Relaxed structures: amorphous SiO2/HfO2 with an oxide layer of 50% B and 50% W

Each slab has the added oxide between SiO2 below and HfO2 above. Learned potentials melted, quenched and relaxed it. DFT then relaxed only its middle, for up to 12 steps.

A slab (B4Hf24O114Si24W4), relaxed in r2SCAN:
170
Lattice="10.5 0 0 0 10.5 0 0 0 30" pbc="T T F"
O 0.204 5.249 5.369
O 2.096 7.242 5.502
O 9.776 2.42 5.624
O 10 7.893 5.724
O 7.37 8.236 5.707
O 7.091 1.838 5.769
O 4.869 7.239 5.838
O 8.949 10.359 5.833
Si 0.604 6.722 5.989
Si 10.411 3.842 6.206
Si 8.625 1.405 6.255
Si 3.409 7.758 6.347
Si 8.78 8.806 6.306
O 4.255 3.054 6.374
O 3.461 9.398 6.371
Si 6.324 7.329 6.56
Si 5.748 2.313 6.657
O 7.015 5.874 6.749
O 1.421 3.504 6.789
O 9.135 4.276 7.118
O 5.224 0.851 7.178
Si 2.862 2.906 7.295
Si 3.783 0.12 7.402
O 2.651 1.291 7.365
O 6.499 3.457 7.529
Si 7.624 4.631 7.573
O 0.657 6.54 7.607
O 3.221 7.095 7.825
O 8.755 1.414 7.899
O 6.136 8.044 8.023
O 8.639 8.682 7.954
Si 1.826 6.92 8.648
O 3.176 3.6 8.754
Si 7.291 8.768 8.913
O 3.758 9.966 8.863
O 7.843 4.937 9.136
O 7.026 10.352 9.161
Si 8.013 1.148 9.298
O 1.699 5.57 9.533
O 1.746 8.249 9.542
O 7.09 2.379 9.819
O 1.459 0.278 9.922
Si 2.579 9.602 9.921
Si 2.534 4.307 10.092
O 9.292 1.08 10.251
Si 7.572 3.853 10.32
O 7.798 8.142 10.357
Si 0.112 0.385 10.829
O 10.096 9.383 11.017
O 1.822 3.196 11.063
O 8.95 3.546 11.097
O 3.486 5.126 11.131
O 3.308 9.415 11.34
O 6.561 4.473 11.431
O 10.268 5.645 11.452
Si 8.787 8.639 11.598
O 0.556 1.167 12.164
B 0.159 6.737 12.16
Si 9.589 4.442 12.261
Si 2.942 6.002 12.407
Si 1.274 2.576 12.503
O 1.498 6.791 12.479
O 9.635 7.587 12.525
O 7.887 9.666 12.491
O 4.011 7.158 12.573
Si 4.034 8.758 12.629
O 5.64 8.961 12.598
B 6.561 9.945 12.681
O 6.06 0.68 12.96
Si 6.967 4.359 13.015
O 0.182 3.624 13.082
B 6.022 1.997 13.169
O 4.775 2.621 13.198
O 8.418 5.001 13.256
O 7.132 2.758 13.352
O 3.119 4.921 13.622
O 2.281 2.354 13.735
O 5.744 4.934 13.908
O 3.283 9.323 13.93
Si 4.399 4.008 13.962
B 2.156 9.196 14.753
O 1.592 10.387 15.122
O 1.7 8.024 15.246
Hf 2.629 1.457 15.47
O 4.192 3.548 15.557
O 4.468 0.754 16.074
O 9.789 3.587 16.077
O 2.855 5.85 16.647
O 4.023 8.594 16.735
W 4.079 4.692 17.049
O 2.037 2.205 17.144
O 0.214 6.066 17.065
Hf 1.639 7.481 17.148
O 5.483 5.645 17.332
O 6.531 9.514 17.347
W 4.812 9.998 17.346
O 8.099 5.413 17.435
W 9.697 4.58 17.452
O 1.576 9.438 17.629
O 3.605 3.901 18.568
O 8.857 3.406 18.808
O 3.598 10.407 18.763
O 0.646 4.093 18.856
O 5.864 0.756 19.024
O 2.903 7.722 18.991
O 8.252 7.677 19.048
O 8.441 0.566 19.116
Hf 1.85 2.471 19.129
Hf 6.979 6.041 19.103
O 0.484 7.893 19.077
O 5.702 7.678 19.197
O 6.208 4.013 19.254
O 1.042 0.587 19.412
Hf 7.234 9.362 19.431
W 1.835 9.247 19.454
Hf 7.302 2.269 19.563
O 3.408 2.287 20.426
O 8.553 5.64 20.386
Hf 4.556 0.547 20.612
Hf 9.804 0.579 20.641
Hf 4.645 4.088 20.612
Hf 9.896 4.091 20.628
O 3.432 5.64 20.612
Hf 4.305 7.403 20.615
Hf 9.7 7.441 20.58
O 3.239 9.33 20.863
O 8.701 9.317 20.895
O 0.68 2.444 20.986
O 5.899 5.864 21.031
O 0.684 9.283 21.047
O 5.928 9.488 21.041
O 5.884 2.244 21.119
O 8.621 2.301 21.053
O 0.455 5.824 21.124
O 4.731 0.573 22.727
O 9.983 0.574 22.726
O 4.731 4.073 22.728
O 9.982 4.072 22.723
O 4.732 7.572 22.724
O 9.981 7.578 22.725
O 2.01 0.577 22.92
O 7.26 0.571 22.925
O 2.01 4.076 22.922
O 7.258 4.069 22.922
O 2.009 7.578 22.917
O 7.259 7.574 22.923
Hf 0.896 2.326 23.208
Hf 6.144 2.32 23.212
Hf 0.896 5.828 23.205
Hf 6.146 5.822 23.21
Hf 0.893 9.327 23.206
Hf 6.145 9.323 23.211
Hf 3.479 0.574 24.311
Hf 8.733 0.572 24.313
Hf 3.482 4.075 24.313
Hf 8.732 4.071 24.309
Hf 3.479 7.576 24.308
Hf 8.732 7.575 24.311
O 2.334 2.327 24.737
O 4.776 2.323 24.685
O 7.585 2.323 24.739
O 10.027 2.326 24.681
O 2.336 5.828 24.732
O 4.778 5.827 24.684
O 7.587 5.822 24.734
O 10.028 5.827 24.678
O 2.329 9.327 24.736
O 4.77 9.323 24.679
O 7.581 9.323 24.744
O 10.023 9.327 24.681

A slab (B4Hf24O114Si24W4), relaxed in r2SCAN:
170
Lattice="10.5 0 0 0 10.5 0 0 0 30" pbc="T T F"
O 7.592 0.254 5.392
O 5.003 0.852 5.383
O 8.409 8.034 5.398
O 10.147 10.115 5.618
O 2.281 0.068 5.669
O 4.732 4.597 5.832
O 7.334 5.437 5.77
O 6.743 2.852 5.938
Si 8.635 9.6 5.92
Si 6.46 1.243 6.053
O 3.147 2.494 6.136
O 2.041 4.934 6.106
Si 3.574 0.929 6.181
O 9.927 5.965 6.203
Si 8.407 6.592 6.228
Si 6.264 4.363 6.388
Si 3.355 4.049 6.521
Si 0.918 10.482 6.567
Si 0.693 5.272 6.974
O 0.814 1.424 7.289
O 8.428 9.501 7.529
O 6.341 0.931 7.645
O 0.218 3.897 7.638
O 3.861 0.274 7.657
O 7.872 6.981 7.72
O 5.873 8.886 7.836
O 0.94 9.397 7.771
O 6.105 4.55 8.019
O 3.555 4.084 8.146
O 1.153 6.205 8.201
Si 7.405 8.448 8.225
Si 5.293 10.36 8.297
Si 0.314 2.493 8.38
O 9.287 2.164 8.773
Si 4.897 4.13 9.06
Si 0.453 9.392 9.336
O 1.244 2.374 9.73
Si 0.828 6.539 9.708
O 10.472 7.903 9.754
O 7.575 8.382 9.831
O 9.729 10.36 9.768
O 5.324 2.849 9.93
O 5.271 10.396 9.894
Si 9.023 1.288 10.111
O 4.59 5.315 10.175
O 4.476 7.945 10.179
O 1.772 9.728 10.214
O 2.272 6.693 10.352
O 7.467 1.435 10.453
O 0.07 5.371 10.505
Si 3.808 6.595 10.759
Si 4.908 9.273 10.996
Si 6.464 2.563 11.066
Si 0.908 2.189 11.339
O 9.815 1.893 11.391
Si 7.521 8.114 11.417
O 7.186 3.971 11.45
O 7.608 6.558 11.834
Si 2.186 9.97 11.762
O 6.112 8.772 11.941
O 3.789 9.934 11.931
O 1.671 0.969 12.095
O 1.206 3.581 12.099
Si 0.337 4.95 12.062
O 8.533 9.107 12.234
O 5.777 1.99 12.409
O 3.664 6.765 12.392
Si 7.818 5.062 12.48
O 9.383 4.768 12.669
O 1.696 8.703 12.672
O 1.143 6.095 12.849
Si 2.248 7.228 13.101
O 7.446 0.535 13.183
B 7.849 9.759 13.249
B 6.34 1.329 13.474
O 7.182 4.965 13.972
O 7.642 9.016 14.416
O 5.827 1.497 14.698
O 2.561 7.253 14.715
O 10.064 7.412 14.813
O 8.913 3.922 15.23
B 7.697 4.558 15.21
W 8.882 8.351 15.603
O 0.53 3.128 15.938
O 2.931 4.659 16.069
B 9.854 3.75 16.228
W 3.271 6.364 16.161
O 5.011 6.629 16.192
O 3.733 2.011 16.348
O 6.995 4.817 16.34
O 9.668 9.784 16.273
W 5.416 1.174 16.55
O 2.156 9.721 16.589
O 4.992 10.038 16.601
O 7.357 1.054 16.77
O 8.088 7.374 16.867
Hf 2.081 2.839 17.156
O 9.626 4.169 17.509
Hf 6.546 6.246 17.635
Hf 8.967 0.622 17.776
O 2.77 6.907 17.767
O 0.529 1.074 17.855
W 1.829 10.062 18.214
O 5.372 1.762 18.327
O 2.095 4.169 18.571
O 5.999 8.089 18.685
O 0.575 8.833 18.714
O 2.624 1.447 18.84
O 5.029 5.604 18.944
O 8.47 9.56 18.92
O 3.282 9.288 19.041
O 8.599 2.097 19.109
O 7.578 5.462 19.218
Hf 9.337 4.329 19.433
Hf 4.124 7.433 19.422
O 0.016 5.869 19.852
Hf 4.333 1.691 20.09
Hf 1.741 5.032 20.347
Hf 9.811 9.002 20.341
O 5.831 0.317 20.464
O 0.302 3.408 20.55
Hf 6.774 8.861 20.459
O 0.331 0.141 20.635
Hf 7.317 1.798 20.592
O 5.664 3.182 20.581
Hf 1.399 1.743 20.656
Hf 6.232 5.146 20.658
O 2.881 6.701 20.791
O 8.369 7.653 20.929
O 2.969 3.334 20.988
O 5.564 7.193 20.968
O 3.064 0.5 21.099
O 8.06 3.742 21.06
O 8.258 10.475 21.118
O 1.71 1.857 22.663
O 6.958 1.86 22.674
O 1.707 5.361 22.668
O 6.954 5.363 22.68
O 1.705 8.852 22.663
O 6.953 8.856 22.676
O 4.239 1.856 22.864
O 9.486 1.858 22.869
O 4.237 5.356 22.861
O 9.483 5.358 22.868
O 4.234 8.854 22.869
O 9.482 8.854 22.872
Hf 3.125 0.105 23.146
Hf 3.123 3.606 23.146
Hf 3.12 7.104 23.149
Hf 8.373 0.106 23.158
Hf 8.371 3.607 23.161
Hf 8.367 7.106 23.163
Hf 0.463 1.854 24.252
Hf 5.708 1.855 24.258
Hf 0.458 5.355 24.254
Hf 5.702 5.355 24.261
Hf 0.461 8.852 24.253
Hf 5.707 8.854 24.261
O 1.756 0.102 24.617
O 7.003 0.108 24.629
O 1.756 3.601 24.62
O 7.003 3.603 24.635
O 1.756 7.108 24.627
O 7.003 7.11 24.641
O 4.561 0.107 24.68
O 9.816 0.106 24.681
O 4.56 3.608 24.678
O 9.815 3.608 24.683
O 4.559 7.102 24.68
O 9.814 7.103 24.685

A slab (B4Hf24O114Si24W4), relaxed in r2SCAN:
170
Lattice="10.5 0 0 0 10.5 0 0 0 30" pbc="T T F"
O 1.678 7.81 5.319
O 2.26 10.498 5.552
O 1.025 2.388 5.762
O 1.518 5.007 5.817
O 9.948 6.637 5.784
O 4.038 8.484 5.971
O 7.526 5.428 6.09
Si 1.042 6.544 6.101
Si 2.509 8.99 6.077
Si 2.102 1.363 6.427
O 3.497 2.172 6.417
O 5.747 3.474 6.492
Si 0.705 3.779 6.537
O 9.637 4.157 6.51
O 5.216 6.1 6.452
O 5.687 0.768 6.577
Si 9.001 5.64 6.639
Si 6.244 4.941 6.938
Si 4.978 2.168 7.032
Si 4.938 7.596 6.98
O 6.199 8.6 7.252
O 2.074 9.091 7.63
O 1.365 6.654 7.7
Si 6.011 10.142 7.718
O 1.629 1.094 7.976
O 0.963 3.523 8.139
O 8.922 6.267 8.131
O 4.189 7.248 8.348
O 7.383 0.137 8.386
O 9.574 1.588 8.435
O 6.573 4.87 8.545
Si 1.471 7.997 8.625
O 4.911 2.234 8.675
O 4.709 10.22 8.744
Si 0.591 2.062 8.779
O 10.448 8.305 9.052
Si 8.236 1.189 9.254
Si 9.477 7.05 9.43
O 3.394 5.013 9.527
O 7.456 2.548 9.551
Si 3.586 6.651 9.699
Si 4.665 1.021 9.765
Si 6.988 4.045 9.88
O 2.325 7.632 9.949
O 10.343 5.937 10.267
O 0.671 2.092 10.383
O 8.324 7.645 10.426
O 8.73 0.344 10.509
O 3.395 1.499 10.672
O 5.671 3.978 10.807
O 8.139 4.713 10.76
O 5.76 0.689 10.924
Si 4.282 4.77 10.9
O 4.469 6.411 11.081
Si 9.522 5.194 11.459
Si 0.314 2.394 11.932
O 3.449 3.895 11.96
B 6.095 0.167 12.149
Si 8.792 0.194 12.093
Si 3.202 2.305 12.075
O 10.276 3.908 12.068
Si 8.448 7.751 12.07
O 9.207 9.161 12.428
O 9.183 6.379 12.512
O 9.815 1.325 12.619
O 7.317 0.516 12.675
O 1.721 2.161 12.698
O 7.02 7.783 12.808
O 5.343 9.742 12.836
O 4.144 1.654 13.254
Si 6.066 8.621 13.806
O 5.027 7.662 14.541
O 10.366 5.434 14.61
O 6.969 9.422 14.936
W 3.449 1.324 14.975
O 1.976 0.272 15.069
O 9.408 8.254 15.339
O 3.056 2.899 15.614
O 3.317 5.865 15.645
O 10.077 0.212 15.714
O 9.053 3.262 15.731
Si 4.273 7.133 15.894
O 4.656 0.721 16.018
W 8.428 9.424 16.082
B 1.011 10.489 16.174
W 10.103 5.143 16.254
O 3.392 8.412 16.374
W 9.77 1.985 16.731
O 0.702 3.587 16.735
O 8.569 5.914 16.841
O 1.241 9.309 16.867
O 8.207 0.913 17
Hf 2.723 4.509 16.964
O 0.984 6.079 17.012
O 5.404 6.693 17.001
O 1.059 1.193 17.062
B 2.34 8.574 17.234
O 4.673 4.446 17.487
O 7.884 8.57 17.488
B 5.482 5.498 17.703
O 9.566 2.522 18.456
O 2.357 7.988 18.479
O 2.928 2.549 18.744
O 6.449 5.416 18.709
O 2.551 5.175 18.846
O 2.937 0.02 18.936
O 6.304 2.495 18.891
O 9.888 5.155 18.939
Hf 8.275 6.462 18.9
O 9.922 7.704 18.886
O 9.866 0.097 19.022
O 6.233 10.456 18.954
Hf 1.26 1.158 19.19
Hf 7.912 1.173 19.22
Hf 1.043 6.522 19.245
Hf 4.605 1.327 19.266
O 7.856 7.968 20.23
O 4.588 8.017 20.261
O 0.989 2.712 20.427
Hf 2.903 3.932 20.407
Hf 6.253 3.988 20.36
Hf 2.893 9.032 20.367
Hf 9.828 9.11 20.368
Hf 9.792 3.848 20.465
Hf 6.198 9.092 20.454
O 8.131 2.69 20.585
O 4.573 2.674 20.714
O 1.143 7.946 20.714
O 8.057 5.261 20.752
O 1.125 10.463 20.839
O 4.547 0.024 20.9
O 4.575 5.126 20.861
O 1.072 5.224 20.909
O 8.06 10.451 20.863
O 2.818 4.076 22.523
O 6.32 4.076 22.524
O 9.82 4.078 22.526
O 2.82 9.326 22.512
O 6.317 9.328 22.512
O 9.82 9.331 22.51
O 2.819 1.352 22.706
O 6.319 1.353 22.71
O 9.819 1.357 22.708
O 2.82 6.6 22.718
O 6.32 6.601 22.716
O 9.82 6.603 22.706
Hf 1.068 0.238 22.994
Hf 4.568 0.236 22.992
Hf 8.069 0.239 22.993
Hf 1.069 5.486 23.007
Hf 4.569 5.486 23.008
Hf 8.07 5.485 23.008
Hf 2.819 2.818 24.102
Hf 6.319 2.818 24.104
Hf 9.82 2.819 24.106
Hf 2.82 8.075 24.099
Hf 6.32 8.075 24.099
Hf 9.82 8.073 24.093
O 1.069 1.669 24.525
O 4.567 1.67 24.523
O 8.069 1.669 24.526
O 1.07 4.112 24.479
O 4.568 4.112 24.477
O 8.068 4.111 24.48
O 1.065 6.924 24.528
O 4.57 6.925 24.531
O 8.073 6.926 24.528
O 1.068 9.364 24.465
O 4.567 9.365 24.466
O 8.066 9.364 24.462

A slab (B4Hf24O114Si24W4), relaxed in r2SCAN:
170
Lattice="10.5 0 0 0 10.5 0 0 0 30" pbc="T T F"
O 0.426 2.668 5.336
O 5.72 2.302 5.401
O 3.056 2.138 5.458
O 8.345 2.953 5.489
O 6.562 4.777 5.967
Si 6.883 3.196 6.096
Si 4.426 1.811 6.249
Si 9.728 3.36 6.197
Si 1.737 2.535 6.292
O 10.031 4.957 6.322
O 4.343 6.039 6.291
O 3.531 8.483 6.37
O 1.696 6.511 6.47
O 4.562 0.267 6.626
Si 3.181 6.99 6.871
Si 5.746 5.693 7.016
O 1.871 3.975 7.061
Si 0.891 5.282 7.162
O 1.403 1.349 7.368
O 6.633 6.939 7.504
Si 4.098 9.515 7.492
O 4.299 2.592 7.672
O 6.863 2.815 7.691
O 9.836 2.84 7.751
O 9.449 0.381 8.226
Si 0.095 1.511 8.324
O 5.412 4.876 8.377
O 5.341 8.984 8.381
Si 5.512 3.273 8.491
O 3.284 7.019 8.506
O 7.892 8.933 8.553
O 2.936 9.624 8.644
O 0.522 5.616 8.7
Si 6.588 8.017 8.708
O 1.156 8.23 9.439
Si 8.597 10.092 9.377
Si 2.759 8.234 9.452
O 0.604 1.427 9.875
O 5.451 2.796 10.003
O 6.559 7.237 10.107
Si 0.241 5.629 10.286
O 7.556 0.368 10.395
O 9.322 4.845 10.5
O 9.461 9.285 10.453
O 1.605 4.91 10.789
Si 0.326 8.56 10.771
O 3.387 8.134 10.945
O 0.079 7.006 11.226
Si 1.237 0.894 11.285
O 2.839 1.201 11.272
Si 5.425 3.439 11.487
O 4.141 4.447 11.578
O 1.091 9.772 11.591
O 5.25 10.377 11.627
O 6.982 3.901 11.694
Si 6.786 7.284 11.712
Si 8.397 4.71 11.845
Si 6.878 10.317 11.79
Si 2.627 4.834 12.039
O 7.269 8.774 12.096
Si 4.123 0.901 12.225
O 7.887 6.216 12.216
O 0.448 1.746 12.43
O 5.341 7 12.363
Si 3.811 7.495 12.392
O 4.966 2.256 12.477
O 2.798 6.288 12.722
O 9.476 3.992 12.863
O 7.362 0.61 13.133
O 1.803 3.881 13.058
Si 0.346 3.161 13.228
O 3.485 0.266 13.565
O 3.677 8.415 13.725
O 6.106 4.749 14.28
B 3.699 9.658 14.328
O 5.43 1.399 14.84
O 0.28 2.918 14.833
W 7.114 0.757 15.017
B 6.979 5.278 15.238
O 8.024 6.061 15.229
O 8.159 2.054 15.401
B 5.384 4.244 15.363
O 4.276 3.592 15.546
O 7.689 9.578 15.458
O 3.906 9.693 15.662
O 2.411 1.618 15.907
O 5.881 7.508 15.872
O 9.895 8.209 16.086
O 2.242 6.976 16.162
Hf 7.803 7.76 16.343
O 10.311 0.652 16.367
W 0.721 2.077 16.42
O 6.292 4.707 16.405
Hf 4.343 1.783 16.521
Hf 4.162 7.812 16.588
O 6.267 0.73 17.004
W 0.853 7.76 16.992
O 10.237 5.947 17.197
O 1.659 9.345 17.251
O 10.028 3.355 17.414
O 7.848 6.189 18.052
O 4.497 6.305 18.061
O 1.541 1.962 18.174
O 4.757 3.21 18.155
O 7.45 8.669 18.18
O 4.495 8.821 18.291
O 3.98 0.767 18.401
W 9.469 4.851 18.371
Hf 5.945 4.885 18.509
O 7.799 3.792 18.565
Hf 6.078 10.161 18.677
O 0.799 7.586 18.816
Hf 2.238 10.294 19.073
O 8.34 0.525 19.347
O 0.7 4.638 19.252
O 0.208 0.319 19.605
B 9.456 10.28 19.72
Hf 7.771 7.473 19.846
Hf 4.232 2.285 19.937
Hf 4.386 7.453 19.915
Hf 7.673 2.355 20.02
Hf 0.987 2.584 19.976
O 9.345 6.034 20.013
O 5.972 1.135 20.058
O 6.122 6.286 20.055
O 2.885 6.229 20.345
Hf 1.008 6.355 20.346
O 9.278 9.032 20.328
O 9.529 3.182 20.425
O 5.996 3.633 20.401
O 6.105 8.825 20.415
O 2.79 8.924 20.378
O 2.53 1.166 20.45
O 2.664 3.607 20.494
O 0.837 2.387 22.095
O 4.34 2.387 22.092
O 7.847 2.385 22.096
O 0.837 7.639 22.085
O 4.338 7.639 22.085
O 7.842 7.634 22.087
O 0.835 4.913 22.287
O 4.337 4.912 22.289
O 7.84 4.912 22.288
O 0.837 10.166 22.279
O 4.341 10.165 22.281
O 7.84 10.162 22.277
Hf 2.585 3.798 22.578
Hf 6.088 3.8 22.579
Hf 9.587 3.794 22.582
Hf 6.089 9.048 22.569
Hf 9.588 9.045 22.565
Hf 2.587 9.051 22.565
Hf 0.837 1.13 23.675
Hf 4.34 1.134 23.674
Hf 7.841 1.127 23.674
Hf 0.836 6.386 23.671
Hf 4.335 6.387 23.672
Hf 7.838 6.385 23.674
O 2.59 2.425 24.049
O 6.087 2.426 24.049
O 2.584 7.679 24.038
O 6.084 7.68 24.044
O 9.588 7.677 24.043
O 9.589 2.422 24.057
O 2.585 5.237 24.102
O 6.088 5.24 24.101
O 9.585 5.235 24.105
O 2.588 10.484 24.094
O 6.092 10.484 24.097
O 9.586 10.479 24.095

A slab (B4Hf24O114Si24W4), relaxed in r2SCAN:
170
Lattice="10.5 0 0 0 10.5 0 0 0 30" pbc="T T F"
O 8.34 2.939 5.305
O 9.342 5.638 5.544
O 2.795 9.296 5.735
O 4.373 0.968 5.893
O 0.444 3.66 5.903
O 0.24 7.899 5.868
Si 9.357 4.074 5.991
O 2.63 5.498 6.009
O 7.881 7.636 6.265
O 5.598 9.187 6.315
O 5.832 3.13 6.433
Si 9.432 7.019 6.412
Si 4.148 9.952 6.44
O 2.979 3.093 6.509
Si 1.805 4.212 6.634
O 5.072 6.774 6.602
Si 1.552 8.604 6.607
Si 4.413 2.364 6.741
Si 7.42 2.819 6.713
Si 6.339 7.835 6.879
Si 3.541 6.37 7.057
O 8.438 3.956 7.389
O 2.469 7.542 7.472
O 0.802 9.751 7.471
O 7.462 1.465 7.646
O 9.897 6.681 7.952
O 3.784 10.035 8.033
O 1.189 4.68 8.091
O 4.423 2.023 8.329
O 3.766 5.393 8.332
O 6.7 7.83 8.457
Si 0.62 0.262 8.71
O 9.77 1.144 8.697
O 1.883 1.278 8.711
Si 3.447 0.871 8.894
Si 0.252 5.694 8.952
Si 8.202 1.289 9.101
O 5.706 4.052 9.453
O 8.028 2.75 9.824
Si 4.492 5.084 9.754
O 1.042 6.955 9.848
O 0.793 9.705 9.934
Si 6.26 7.571 9.97
O 10.167 4.753 10.113
O 7.386 0.33 10.182
O 5.466 8.928 10.202
O 5.156 6.451 10.252
O 3.689 0.51 10.411
Si 6.726 3.397 10.525
Si 1.42 8.347 10.613
O 7.562 7.152 10.864
O 3.03 8.555 10.938
O 3.578 4.558 10.985
Si 4.261 9.614 10.998
O 5.95 2.227 11.334
O 7.137 4.566 11.535
Si 6.462 0.719 11.577
Si 10.483 4.686 11.722
Si 7.795 5.959 11.97
O 0.823 8.552 12.117
O 5.223 10.281 12.143
O 0.031 3.13 12.244
O 1.397 5.345 12.154
O 9.581 0.053 12.262
O 9.33 5.637 12.331
Si 2.854 4.67 12.456
O 1.454 0.75 12.772
Si 0.476 9.959 12.845
O 7.431 0.665 12.854
B 8.436 10.278 12.936
O 2.515 3.159 13.005
Si 1.136 2.322 13.167
O 7.088 6.423 13.322
O 3.638 5.515 13.583
O 8.306 9.1 13.652
O 5.083 7.575 13.885
B 6.365 7.178 14.129
B 9.436 8.555 14.21
O 0.065 9.421 14.353
O 2.361 7.933 14.486
O 9.609 7.308 14.642
O 0.528 2.204 14.67
W 3.712 6.932 15.02
O 6.824 7.457 15.396
O 2.041 5.843 15.642
O 3.561 3.062 15.683
O 7.878 3.266 15.753
Hf 0.719 7.546 15.829
B 0.419 2.431 16.006
O 4.254 5.579 16.423
O 4.131 8.09 16.384
O 1.081 3.577 16.503
W 2.787 4.279 16.551
O 8.927 8.692 16.713
O 10.26 1.69 16.91
O 7.909 5.802 17.004
W 7.46 7.758 17.058
O 1.014 9.009 17.108
W 7.708 3.987 17.28
O 0.169 6.476 17.391
O 6.43 9.214 17.379
O 5.945 4.123 17.813
O 9.415 4.06 18.305
Hf 4.629 8.791 18.3
O 3.168 4.103 18.412
O 6.087 6.986 18.431
O 7.689 2.505 18.547
Hf 10.147 9.076 18.491
O 3.594 10.395 18.655
O 8.624 0.039 18.833
Hf 9.736 1.821 18.848
Hf 4.789 5.462 18.847
O 3.513 7.132 18.825
O 8.53 7.496 18.802
Hf 9.975 5.85 19.102
O 0.603 0.111 19.419
O 0.877 2.586 19.683
O 0.489 7.762 19.775
O 5.985 8.988 20.027
Hf 2.431 0.242 20.19
O 1.064 5.324 20.177
Hf 7.286 0.016 20.349
Hf 2.284 3.668 20.34
O 6.155 5.183 20.298
Hf 7.064 3.247 20.406
Hf 2.231 7.088 20.389
Hf 7.243 7.19 20.371
O 6.045 1.669 20.548
O 8.666 5.647 20.737
O 3.293 1.953 20.828
O 8.69 1.966 20.807
O 3.548 5.391 20.758
O 3.089 8.916 20.841
O 8.435 8.863 20.919
O 2.194 0.159 22.469
O 7.445 0.159 22.459
O 2.194 3.658 22.468
O 7.445 3.658 22.459
O 2.195 7.157 22.47
O 7.446 7.157 22.459
O 4.72 0.153 22.664
O 9.971 0.153 22.66
O 4.72 3.653 22.664
O 9.972 3.655 22.659
O 4.72 7.152 22.662
O 9.973 7.155 22.657
Hf 8.859 1.904 22.944
Hf 8.859 5.404 22.943
Hf 8.859 8.903 22.943
Hf 3.606 1.904 22.956
Hf 3.606 5.403 22.955
Hf 3.608 8.903 22.954
Hf 6.196 0.152 24.046
Hf 6.196 3.652 24.046
Hf 6.195 7.152 24.045
Hf 0.942 0.152 24.052
Hf 0.941 3.653 24.051
Hf 0.941 7.153 24.051
O 2.236 1.907 24.428
O 7.489 1.906 24.416
O 2.236 5.404 24.427
O 7.488 5.405 24.414
O 2.236 8.906 24.425
O 7.488 8.905 24.413
O 5.049 1.903 24.477
O 10.295 1.903 24.472
O 5.048 5.403 24.477
O 10.294 5.405 24.473
O 5.048 8.902 24.477
O 10.294 8.902 24.474
